Relaxed structures from a DFT study of Sb on Al's site in Al2O3 (R-3c)

They can include metastable forms and reference structures, such as a clean host or a free molecule. Learned potentials proposed many of the starting structures, and made any amorphous part.

A periodic cell (Al75O114Sb), relaxed in HSE06:
190
Lattice="4.7596 10.9917 -4.3321 7.1393 -9.6178 -4.3321 -11.8989 -1.374 -4.3321" pbc="T T T"
Al 0 0 -11.062
Al -0.002 -2.747 -10.587
Al -2.378 1.376 -10.587
Al 2.381 1.372 -10.587
O -3.109 -5.388 -9.753
O -0.927 -4.126 -9.757
O -3.112 -2.865 -9.763
O 4.038 -1.263 -9.763
O 6.221 0.001 -9.753
O 4.037 1.26 -9.757
O -3.109 2.866 -9.757
O -0.925 4.128 -9.763
O -3.111 5.387 -9.753
O 1.646 -2.845 -9.736
O -0.724 -1.26 -9.734
O -3.286 -0.003 -9.736
O 1.454 0.003 -9.734
O -0.729 1.258 -9.734
O 1.641 2.847 -9.736
Al -4.759 -5.504 -8.909
Al -0.012 -5.493 -8.904
Al -2.376 -1.392 -8.915
Al 2.394 -1.362 -8.915
Al 7.146 -1.369 -8.909
Al 4.764 2.736 -8.904
Al -4.751 2.757 -8.904
Al -0.017 2.754 -8.915
Al -2.387 6.873 -8.909
Al -4.758 -8.248 -8.421
Al -2.392 -4.141 -8.441
Al 2.371 -4.121 -8.427
Al -4.754 0.007 -8.427
Al 0 0 -8.402
Al 4.782 -0.001 -8.441
Al 9.523 0.004 -8.421
Al -2.39 4.142 -8.441
Al 2.383 4.114 -8.427
Al -4.764 8.245 -8.421
O -3.838 -9.621 -7.575
O -6.407 -8.359 -7.58
O -1.656 -8.361 -7.579
O -4.033 -6.764 -7.582
O 0.726 -6.764 -7.578
O -6.219 -5.501 -7.591
O -1.464 -5.511 -7.592
O 3.293 -5.48 -7.57
O -4.037 -4.246 -7.589
O 0.723 -4.247 -7.584
O 5.492 -4.227 -7.589
O -1.673 -2.661 -7.628
O -6.407 -2.642 -7.589
O 3.121 -2.641 -7.584
O 7.873 -2.635 -7.591
O -3.847 -1.382 -7.584
O 5.696 -1.374 -7.589
O 10.443 -1.369 -7.58
O -6.392 -0.111 -7.57
O 3.141 -0.119 -7.628
O 7.875 -0.111 -7.582
O -4.039 1.497 -7.584
O 5.505 1.487 -7.592
O 10.251 1.486 -7.575
O 3.317 2.75 -7.584
O 8.069 2.746 -7.579
O -6.221 2.753 -7.578
O -1.468 2.78 -7.628
O -4.04 4.024 -7.592
O 0.727 4.024 -7.584
O 5.495 4.011 -7.578
O -6.412 5.615 -7.579
O -1.658 5.62 -7.589
O 3.1 5.592 -7.57
O -3.841 6.875 -7.582
O 0.916 6.87 -7.589
O -6.412 8.135 -7.575
O -1.654 8.136 -7.591
O -4.036 9.729 -7.58
O 0.914 -1.369 -7.526
O -1.642 -0.106 -7.526
O 0.729 1.476 -7.526
Al -7.138 -6.871 -6.748
Al -2.387 -6.877 -6.741
Al 2.376 -6.859 -6.73
Al -4.781 -2.771 -6.744
Al -0.036 -2.807 -6.745
Al 4.791 -2.755 -6.744
Al 9.52 -2.746 -6.748
Al -7.128 1.372 -6.73
Al -2.413 1.435 -6.744
Al 2.449 1.372 -6.744
Al 7.15 1.371 -6.741
Al -4.762 5.506 -6.741
Al -0.009 5.527 -6.744
Al 4.753 5.487 -6.73
Al -2.381 9.618 -6.748
Al 2.375 -9.614 -6.255
Al -4.764 -5.5 -6.265
Al 0.001 -5.546 -6.256
Al 4.757 -5.495 -6.256
Al -7.137 -1.371 -6.256
Al -2.458 -1.41 -6.286
Al 2.451 -1.424 -6.286
Al 7.145 -1.376 -6.265
Al -9.513 2.75 -6.255
Al -4.803 2.772 -6.256
Al 0.008 2.835 -6.286
Al 4.803 2.774 -6.256
Al -2.381 6.876 -6.265
Al 2.381 6.867 -6.256
Al 7.138 6.864 -6.255
O 4.021 -9.731 -5.403
O 1.65 -8.131 -5.411
O 6.417 -8.129 -5.411
O -0.93 -6.903 -5.419
O 3.839 -6.873 -5.412
O -3.116 -5.624 -5.418
O 1.657 -5.617 -5.414
O 6.411 -5.608 -5.414
O -0.722 -4.135 -5.391
O -5.508 -4.02 -5.426
O 4.033 -4.013 -5.417
O -3.351 -2.783 -5.428
O 6.236 -2.76 -5.426
O -8.062 -2.748 -5.414
O 1.445 -2.747 -5.407
O -0.923 -1.819 -5.422
O -10.248 -1.492 -5.411
O -5.492 -1.486 -5.417
O 4.087 -1.511 -5.428
O -7.871 0.112 -5.412
O -3.101 0.122 -5.407
O 2.037 0.11 -5.422
O 6.429 0.113 -5.418
O -10.437 1.384 -5.403
O -5.692 1.374 -5.414
O 3.942 1.442 -5.392
O -1.114 1.709 -5.422
O -7.866 2.637 -5.411
O 1.657 2.625 -5.407
O 6.443 2.646 -5.419
O -3.22 2.693 -5.391
O 4.036 4.243 -5.414
O -5.513 4.257 -5.419
O -0.734 4.294 -5.428
O -3.312 5.511 -5.418
O 1.459 5.499 -5.417
O 6.217 5.495 -5.411
O -0.727 6.781 -5.426
O 4.033 6.761 -5.412
O 6.417 8.347 -5.404
O 1.651 8.356 -5.414
O 3.832 9.622 -5.411
Sb 0.001 0 -4.849
Al 4.763 -8.246 -4.572
Al -2.39 -4.14 -4.581
Al 2.385 -4.127 -4.573
Al -9.522 -0.002 -4.572
Al -4.766 -0.001 -4.573
Al 4.781 0.001 -4.581
Al -2.391 4.14 -4.581
Al 2.383 4.129 -4.573
Al 4.76 8.248 -4.572
Al 2.386 -6.874 -4.09
Al -4.767 -2.75 -4.1
Al -0.023 -2.835 -4.073
Al 4.766 -2.753 -4.1
Al -7.145 1.371 -4.09
Al -2.443 1.438 -4.073
Al 2.467 1.398 -4.072
Al 0.002 5.504 -4.1
Al 4.761 5.503 -4.09
O 3.112 -5.386 -3.252
O 3.111 -2.863 -3.254
O -4.034 -1.262 -3.253
O -6.22 -0.002 -3.252
O 0.924 4.126 -3.254
O 3.109 5.388 -3.252
O 0.93 -4.149 -3.238
O -1.667 -2.887 -3.226
O 0.718 -1.334 -3.202
O -1.514 0.046 -3.201
O 3.334 0 -3.226
O -4.058 1.27 -3.238
O 0.797 1.288 -3.201
O -1.667 2.887 -3.226
O 3.129 2.88 -3.238
Al -2.394 -1.38 -2.396
Al 2.392 -1.383 -2.396
Al 0.002 2.763 -2.396
Al 0 0 -1.93

A periodic cell (Al75O114Sb, charge +1, net moment 1 μB), relaxed in HSE06:
190
Lattice="4.7596 10.9917 -4.3321 7.1393 -9.6178 -4.3321 -11.8989 -1.374 -4.3321" pbc="T T T"
Al 0 0.002 -11.083
Al 0.005 -2.751 -10.597
Al -2.379 1.38 -10.597
Al 2.381 1.37 -10.588
O -3.108 -2.864 -9.752
O 1.651 -2.858 -9.752
O -0.725 -1.26 -9.752
O -3.306 0.001 -9.752
O 6.223 0.001 -9.755
O -3.11 2.859 -9.752
O -0.928 4.115 -9.751
O -3.112 -5.384 -9.749
O -0.925 -4.121 -9.747
O 4.036 -1.259 -9.748
O 1.46 -0.004 -9.749
O -0.728 1.259 -9.747
O 4.032 1.261 -9.745
O 1.65 2.844 -9.741
O -3.119 5.376 -9.749
Al -2.38 -1.374 -8.98
Al -4.768 -5.503 -8.909
Al 0.002 -5.494 -8.908
Al 2.391 -1.379 -8.909
Al 7.139 -1.375 -8.909
Al -0.002 2.749 -8.908
Al 4.76 2.744 -8.9
Al -4.761 2.759 -8.909
Al -2.411 6.862 -8.904
Al -4.76 -8.246 -8.422
Al -2.388 -4.151 -8.443
Al 2.396 -4.125 -8.435
Al -4.78 0.022 -8.443
Al 0.029 0.006 -8.443
Al 4.762 0 -8.422
Al 9.519 0 -8.43
Al -2.385 4.137 -8.435
Al 2.377 4.091 -8.419
Al -4.765 8.25 -8.42
O -3.839 -9.618 -7.582
O -6.411 -8.36 -7.584
O -1.659 -8.355 -7.576
O -4.033 -6.764 -7.579
O 0.721 -6.756 -7.575
O -6.221 -5.504 -7.589
O -1.461 -5.494 -7.574
O 3.307 -5.492 -7.578
O 0.748 -4.254 -7.592
O -4.041 -4.247 -7.593
O 5.495 -4.232 -7.584
O -6.438 -2.643 -7.592
O -1.598 -2.646 -7.609
O 3.117 -2.636 -7.589
O 7.872 -2.633 -7.584
O -3.872 -1.415 -7.609
O 0.939 -1.376 -7.593
O 5.686 -1.372 -7.584
O 10.441 -1.372 -7.585
O -6.407 -0.11 -7.574
O -1.669 -0.061 -7.609
O 3.115 -0.112 -7.579
O 7.871 -0.112 -7.585
O -4.037 1.501 -7.593
O 0.729 1.481 -7.574
O 5.49 1.484 -7.582
O 10.247 1.483 -7.585
O 3.306 2.74 -7.576
O 8.063 2.743 -7.585
O -6.22 2.753 -7.579
O -1.449 2.775 -7.592
O -4.035 4.017 -7.589
O 0.731 4.002 -7.575
O 5.487 4.006 -7.576
O -6.414 5.61 -7.584
O -1.657 5.61 -7.578
O 3.11 5.593 -7.577
O -3.842 6.874 -7.584
O 0.919 6.85 -7.556
O -6.415 8.133 -7.584
O -1.663 8.133 -7.577
O -4.033 9.732 -7.576
Al -4.847 -2.818 -6.752
Al 0.104 -2.789 -6.752
Al 9.522 -2.749 -6.751
Al 7.137 1.372 -6.751
Al -2.396 1.484 -6.752
Al -7.144 -6.874 -6.745
Al -2.386 -6.876 -6.733
Al 2.374 -6.858 -6.729
Al 4.766 -2.75 -6.745
Al -7.141 1.382 -6.733
Al 2.388 1.371 -6.733
Al -4.761 5.501 -6.745
Al -0.007 5.484 -6.729
Al 4.762 5.488 -6.731
Al -2.387 9.619 -6.731
Al -4.767 -5.519 -6.256
Al -0.005 -5.511 -6.255
Al 4.762 -5.499 -6.257
Al -7.149 -1.362 -6.255
Al 2.403 -1.369 -6.256
Al 7.134 -1.377 -6.265
Al -9.523 2.749 -6.256
Al -4.775 2.765 -6.256
Al 0.015 2.75 -6.255
Al 4.763 2.75 -6.256
Al -2.378 6.873 -6.257
Al 7.136 6.869 -6.257
Al 2.38 -9.607 -6.241
Al 2.37 6.864 -6.241
Sb -2.38 -1.374 -6.126
O 4.035 -9.732 -5.426
O 1.647 -8.132 -5.405
O 6.409 -8.138 -5.423
O -0.926 -6.875 -5.409
O 3.837 -6.869 -5.413
O -3.114 -5.644 -5.407
O 1.647 -5.615 -5.413
O 6.412 -5.614 -5.415
O -5.546 -4.042 -5.425
O -0.726 -3.996 -5.424
O 4.043 -4.016 -5.416
O -3.419 -2.97 -5.41
O 1.514 -2.783 -5.425
O -8.065 -2.741 -5.413
O 6.219 -2.749 -5.419
O -10.245 -1.483 -5.405
O -5.477 -1.496 -5.424
O -0.478 -1.477 -5.41
O 4.04 -1.488 -5.419
O -7.87 0.117 -5.409
O 1.685 0.124 -5.407
O 6.413 0.113 -5.415
O -3.242 0.323 -5.41
O -10.443 1.373 -5.413
O -5.71 1.396 -5.407
O -0.936 1.369 -5.424
O 3.851 1.38 -5.409
O -7.88 2.645 -5.409
O 1.657 2.635 -5.409
O 6.413 2.639 -5.417
O -3.106 2.702 -5.425
O -5.491 4.242 -5.419
O -0.72 4.233 -5.413
O 4.032 4.235 -5.413
O -3.303 5.509 -5.416
O 1.46 5.492 -5.405
O 6.212 5.498 -5.416
O -0.729 6.756 -5.413
O 4.027 6.762 -5.423
O 1.651 8.359 -5.426
O 6.412 8.355 -5.413
O 3.834 9.615 -5.426
Al 4.76 -8.243 -4.577
Al 2.403 -4.145 -4.572
Al -9.522 0.002 -4.568
Al 4.76 -0.003 -4.576
Al 2.383 4.123 -4.568
Al -2.371 4.153 -4.572
Al 4.761 8.243 -4.577
Al -2.362 -4.204 -4.533
Al -4.839 0.025 -4.533
Al 0.062 0.056 -4.533
Al 2.377 -6.878 -4.088
Al -4.792 -2.785 -4.067
Al 0.048 -2.758 -4.067
Al 4.749 -2.761 -4.103
Al -7.164 1.392 -4.087
Al -2.395 1.42 -4.067
Al 2.408 1.386 -4.087
Al 0.009 5.497 -4.088
Al 4.758 5.497 -4.09
O 3.107 -5.391 -3.252
O -1.651 -2.852 -3.291
O -4.023 -1.266 -3.291
O -1.464 -0.005 -3.291
O 0.928 -4.133 -3.245
O 3.11 -2.866 -3.246
O 0.747 -1.256 -3.224
O -6.23 0.006 -3.245
O 3.308 0.006 -3.243
O -4.046 1.274 -3.224
O 0.741 1.27 -3.245
O -1.644 2.869 -3.245
O 3.114 2.866 -3.244
O 0.926 4.122 -3.244
O 3.11 5.386 -3.25
Al -2.38 -1.374 -2.414
Al 2.394 -1.375 -2.397
Al 0.006 2.753 -2.399
Al 0.01 -0.006 -1.909

A periodic cell (Al75O114Sb, charge +2), relaxed in HSE06:
190
Lattice="4.7596 10.9917 -4.3321 7.1393 -9.6178 -4.3321 -11.8989 -1.374 -4.3321" pbc="T T T"
Al 0.005 0.003 -11.095
Al 0.014 -2.761 -10.605
Al -2.376 1.393 -10.605
Al 2.381 1.374 -10.589
O -3.115 -2.869 -9.757
O -0.718 -1.263 -9.757
O -3.307 0.01 -9.757
O -0.923 4.122 -9.753
O -3.108 5.387 -9.752
O -3.115 -5.384 -9.749
O -0.928 -4.116 -9.739
O 1.653 -2.863 -9.749
O 4.034 -1.264 -9.746
O 1.46 -0.006 -9.749
O 6.219 -0.001 -9.75
O -0.731 1.255 -9.739
O 4.03 1.26 -9.744
O -3.106 2.863 -9.749
O 1.65 2.856 -9.745
Al -2.38 -1.374 -9.08
Al -4.775 -5.501 -8.911
Al 0.005 -5.501 -8.911
Al 2.392 -1.385 -8.911
Al 7.137 -1.377 -8.911
Al 4.76 2.744 -8.902
Al -4.756 2.764 -8.911
Al 0.001 2.755 -8.911
Al -2.397 6.869 -8.903
Al -2.393 -4.169 -8.455
Al -4.794 0.035 -8.455
Al 0.047 0.012 -8.455
Al -4.759 -8.241 -8.421
Al 2.398 -4.132 -8.44
Al 4.757 0 -8.421
Al 9.519 0 -8.427
Al -2.38 4.143 -8.44
Al 2.381 4.099 -8.419
Al -4.76 8.246 -8.423
O -3.839 -9.615 -7.581
O -6.409 -8.355 -7.582
O -1.658 -8.354 -7.577
O -4.031 -6.752 -7.58
O 0.725 -6.762 -7.579
O -6.216 -5.489 -7.584
O -1.457 -5.492 -7.576
O 3.308 -5.502 -7.587
O 0.751 -4.26 -7.593
O -4.028 -4.225 -7.579
O 5.488 -4.232 -7.585
O -6.445 -2.642 -7.593
O -1.604 -2.639 -7.599
O 3.101 -2.639 -7.584
O 7.866 -2.634 -7.586
O -3.864 -1.413 -7.599
O 0.913 -1.376 -7.579
O 5.68 -1.373 -7.582
O 10.441 -1.372 -7.58
O -6.408 -0.114 -7.576
O -1.672 -0.069 -7.599
O 3.103 -0.115 -7.58
O 7.87 -0.112 -7.58
O -4.024 1.479 -7.579
O 0.725 1.485 -7.576
O 5.487 1.483 -7.581
O 10.247 1.484 -7.58
O -6.212 2.745 -7.58
O 3.304 2.742 -7.577
O 8.064 2.748 -7.586
O -1.446 2.78 -7.593
O -4.025 4.005 -7.584
O 0.734 4.009 -7.579
O 5.489 4.005 -7.579
O -6.411 5.606 -7.582
O -1.649 5.616 -7.587
O 3.114 5.598 -7.576
O -3.839 6.869 -7.585
O 0.929 6.868 -7.582
O -6.412 8.13 -7.586
O -1.665 8.135 -7.577
O -4.036 9.731 -7.579
Al -4.871 -2.817 -6.751
Al 0.115 -2.81 -6.751
Al 9.519 -2.754 -6.763
Al 7.134 1.377 -6.763
Al -2.384 1.505 -6.751
Al -7.14 -6.866 -6.748
Al -2.381 -6.874 -6.736
Al 2.378 -6.867 -6.737
Al 4.756 -2.751 -6.748
Al -7.143 1.378 -6.736
Al 2.384 1.375 -6.736
Al -4.755 5.495 -6.748
Al -0.002 5.493 -6.737
Al 4.766 5.484 -6.728
Al -2.394 9.619 -6.728
Al -4.755 -5.518 -6.257
Al -0.001 -5.519 -6.256
Al 4.758 -5.495 -6.256
Al -7.159 -1.361 -6.256
Sb -2.38 -1.374 -6.267
Al 2.396 -1.359 -6.257
Al 7.121 -1.38 -6.273
Al -9.52 2.746 -6.257
Al 4.758 2.749 -6.257
Al -4.781 2.755 -6.257
Al 0.021 2.759 -6.256
Al -2.38 6.868 -6.256
Al 7.14 6.871 -6.256
Al 2.377 -9.615 -6.234
Al 2.378 6.866 -6.234
O 4.033 -9.731 -5.421
O 1.65 -8.131 -5.413
O 6.409 -8.133 -5.418
O -0.926 -6.873 -5.41
O 3.835 -6.871 -5.421
O -3.105 -5.614 -5.41
O 1.647 -5.608 -5.416
O 6.407 -5.609 -5.413
O -5.489 -4.015 -5.413
O -0.723 -3.99 -5.426
O 4.028 -4.011 -5.42
O -3.309 -2.816 -5.403
O -8.06 -2.744 -5.416
O 1.462 -2.746 -5.413
O 6.213 -2.748 -5.417
O -10.247 -1.485 -5.413
O -5.474 -1.501 -5.426
O -0.667 -1.458 -5.403
O 4.031 -1.486 -5.421
O -7.869 0.116 -5.41
O 1.654 0.118 -5.41
O 6.418 0.114 -5.407
O -3.164 0.151 -5.403
O -10.443 1.376 -5.412
O -5.689 1.374 -5.41
O -0.943 1.369 -5.426
O 3.841 1.375 -5.413
O -7.871 2.639 -5.413
O -3.113 2.639 -5.413
O 1.655 2.635 -5.41
O 6.414 2.642 -5.417
O -5.488 4.234 -5.421
O -0.727 4.231 -5.416
O 4.034 4.234 -5.412
O -3.3 5.494 -5.42
O 1.457 5.494 -5.413
O 6.217 5.499 -5.413
O -0.727 6.757 -5.421
O 4.031 6.76 -5.418
O 1.651 8.358 -5.421
O 6.411 8.358 -5.421
O 3.835 9.617 -5.421
Al 4.758 -8.24 -4.579
Al 2.389 -4.136 -4.571
Al -9.523 0.001 -4.57
Al 4.753 -0.002 -4.579
Al -2.372 4.137 -4.571
Al 2.382 4.125 -4.57
Al 4.763 8.243 -4.579
Al -2.347 -4.19 -4.524
Al -4.835 0.006 -4.524
Al 0.042 0.062 -4.524
Al 2.378 -6.872 -4.091
Al 4.741 -2.759 -4.108
Al -7.16 1.384 -4.086
Al 2.399 1.387 -4.086
Al 0.002 5.495 -4.09
Al 4.761 5.494 -4.089
Al -4.795 -2.763 -4.047
Al 0.031 -2.771 -4.047
Al -2.376 1.412 -4.047
O 3.11 -5.385 -3.253
O -1.647 -2.854 -3.27
O 3.1 -2.862 -3.255
O -4.028 -1.269 -3.27
O -1.464 0.001 -3.27
O 0.926 -4.136 -3.245
O 0.727 -1.256 -3.249
O -6.228 0 -3.244
O 3.3 0.006 -3.247
O -4.036 1.258 -3.249
O 0.734 1.272 -3.244
O -1.641 2.87 -3.245
O 3.113 2.865 -3.245
O 0.926 4.125 -3.246
O 3.112 5.384 -3.249
Al -2.38 -1.374 -2.397
Al 2.383 -1.374 -2.404
Al 0.008 2.759 -2.396
Al 0.004 0.001 -1.902

A periodic cell (Al75O114Sb, charge -4), relaxed in HSE06:
190
Lattice="4.7596 10.9917 -4.3321 7.1393 -9.6178 -4.3321 -11.8989 -1.374 -4.3321" pbc="T T T"
Al -0.008 -0.004 -11.087
Al -0.021 -2.738 -10.576
Al 2.386 1.339 -10.594
Al -2.374 1.367 -10.597
O -0.853 -4.178 -9.87
O -3.137 -5.416 -9.766
O 1.657 -2.854 -9.757
O -3.109 -2.85 -9.792
O 4.034 -1.257 -9.763
O -0.712 -1.21 -9.827
O -3.331 0.036 -9.831
O 1.478 -0.013 -9.766
O -0.7 1.299 -9.818
O 4.033 1.257 -9.75
O -3.11 2.859 -9.752
O 6.208 0.008 -9.744
O 1.659 2.76 -9.725
O -0.935 4.118 -9.744
O -3.115 5.377 -9.728
Al -4.768 -5.482 -8.954
Al -0.033 -5.454 -8.921
Al 2.389 -1.373 -8.903
Al 7.146 -1.377 -8.903
Al -0.013 2.729 -8.908
Al 4.764 2.741 -8.908
Al -4.758 2.765 -8.893
Al -2.382 6.871 -8.908
Al -2.402 -1.367 -8.801
Al -0.015 -0.021 -8.456
Al 9.53 -0.005 -8.451
Al -4.813 0.059 -8.512
Al -4.761 -8.232 -8.423
Al 2.371 -4.116 -8.421
Al 4.768 0.001 -8.433
Al 2.354 4.041 -8.389
Al -2.373 4.106 -8.411
Al -4.762 8.244 -8.425
Al -2.447 -4.06 -7.984
O -4.061 -1.392 -7.961
O -1.397 -2.638 -7.896
O -1.648 -0.013 -7.758
O -4.266 -4.23 -7.731
O -3.837 -9.624 -7.604
O -6.409 -8.355 -7.593
O -1.674 -8.361 -7.573
O -4.033 -6.761 -7.572
O 0.735 -6.748 -7.57
O -1.439 -5.564 -7.584
O -6.263 -5.528 -7.592
O 3.307 -5.472 -7.564
O 0.745 -4.242 -7.577
O 5.496 -4.234 -7.59
O -6.489 -2.604 -7.606
O 3.14 -2.637 -7.611
O 7.872 -2.635 -7.588
O 0.987 -1.363 -7.613
O 5.681 -1.381 -7.621
O 10.446 -1.375 -7.601
O -6.464 -0.065 -7.627
O 3.135 -0.106 -7.586
O 7.866 -0.107 -7.626
O -4.065 1.508 -7.6
O 0.728 1.458 -7.582
O 5.488 1.509 -7.614
O 10.25 1.498 -7.615
O -1.474 2.727 -7.576
O 3.303 2.721 -7.57
O -6.23 2.771 -7.576
O 8.06 2.758 -7.608
O -4.034 4.025 -7.586
O 5.487 4.013 -7.578
O 3.124 5.533 -7.558
O -6.382 5.616 -7.608
O -1.651 5.595 -7.567
O -3.83 6.874 -7.582
O -6.396 8.135 -7.597
O -1.647 8.124 -7.574
O -4.021 9.728 -7.586
O 0.711 3.951 -7.538
O 0.94 6.802 -7.542
Al -4.819 -2.6 -6.855
Al -0.018 -2.698 -6.753
Al 4.766 -2.737 -6.75
Al -2.405 1.232 -6.752
Al 7.15 1.372 -6.779
Al -7.129 -6.878 -6.728
Al -2.396 -6.904 -6.69
Al 2.381 -6.848 -6.724
Al -7.158 1.405 -6.738
Al 2.372 1.351 -6.734
Al -4.765 5.504 -6.734
Al 0.005 5.464 -6.723
Al 4.779 5.494 -6.719
Al -2.364 9.626 -6.747
Al 9.524 -2.741 -6.622
Al -4.753 -5.455 -6.263
Al 0.035 -5.5 -6.255
Al 4.765 -5.5 -6.264
Al 7.158 -1.352 -6.252
Al -7.218 -1.325 -6.273
Al -0.038 2.714 -6.262
Al -9.542 2.767 -6.254
Al 4.754 2.75 -6.266
Al -2.371 6.875 -6.263
Al 2.393 -9.594 -6.237
O -2.634 -3.873 -6.22
Al 2.368 -1.394 -6.244
Al -4.739 2.753 -6.24
Al 2.395 6.858 -6.249
Al 7.149 6.865 -6.244
Sb -2.806 -1.917 -5.557
O 6.303 0.149 -5.563
O 6.183 -2.738 -5.468
O 4.043 -9.725 -5.413
O 1.65 -8.131 -5.391
O 6.414 -8.134 -5.429
O -0.912 -6.897 -5.41
O 3.858 -6.867 -5.41
O 1.693 -5.644 -5.404
O 6.408 -5.614 -5.424
O -5.523 -4.023 -5.41
O 4.068 -4.029 -5.412
O 1.648 -2.827 -5.415
O -8.085 -2.744 -5.412
O -10.249 -1.477 -5.399
O -0.272 -1.525 -5.39
O 4.027 -1.482 -5.429
O -5.694 -1.362 -5.383
O 1.702 0.143 -5.409
O -7.933 0.157 -5.429
O -0.945 1.345 -5.42
O -10.458 1.376 -5.419
O -5.754 1.435 -5.407
O 3.832 1.394 -5.422
O 1.634 2.636 -5.412
O -7.898 2.652 -5.413
O -3.109 2.743 -5.409
O 6.394 2.676 -5.438
O -5.48 4.243 -5.412
O -0.725 4.231 -5.407
O 4.03 4.218 -5.409
O -3.299 5.521 -5.417
O 1.463 5.482 -5.399
O 6.227 5.487 -5.409
O 4.042 6.716 -5.376
O -0.727 6.752 -5.414
O 6.418 8.349 -5.4
O 1.646 8.351 -5.431
O 3.844 9.624 -5.399
O -3.189 -5.855 -5.298
O -0.499 -4.082 -5.285
O -3.311 0.39 -5.347
Al 4.767 -8.25 -4.581
Al -2.284 -4.282 -4.576
Al 2.434 -4.162 -4.56
Al -9.543 0.009 -4.571
Al 0.015 -0.012 -4.588
Al 4.745 0.009 -4.604
Al -4.873 0.05 -4.554
Al 2.378 4.118 -4.563
Al -2.376 4.154 -4.575
Al 4.757 8.238 -4.563
Al 2.383 -6.878 -4.091
Al -4.743 -2.785 -4.109
Al 0.102 -2.76 -4.087
Al 4.764 -2.752 -4.099
Al -7.183 1.421 -4.091
Al -2.438 1.4 -4.103
Al 2.37 1.384 -4.1
Al 0.017 5.503 -4.083
Al 4.742 5.507 -4.067
O -1.459 -0.009 -3.265
O 0.723 1.263 -3.256
O 3.089 2.865 -3.252
O 0.903 4.106 -3.255
O 3.086 5.37 -3.254
O 3.127 -5.407 -3.241
O 0.991 -4.143 -3.198
O 3.143 -2.87 -3.218
O 0.772 -1.259 -3.176
O -4.117 -1.2 -3.171
O 3.272 0.015 -3.245
O -6.27 0.06 -3.225
O -4.06 1.311 -3.182
O -1.656 2.86 -3.247
O -1.488 -2.943 -3.084
Al -2.381 -1.424 -2.486
Al 2.392 -1.386 -2.39
Al -0.008 2.735 -2.41
Al 0 -0.022 -1.931
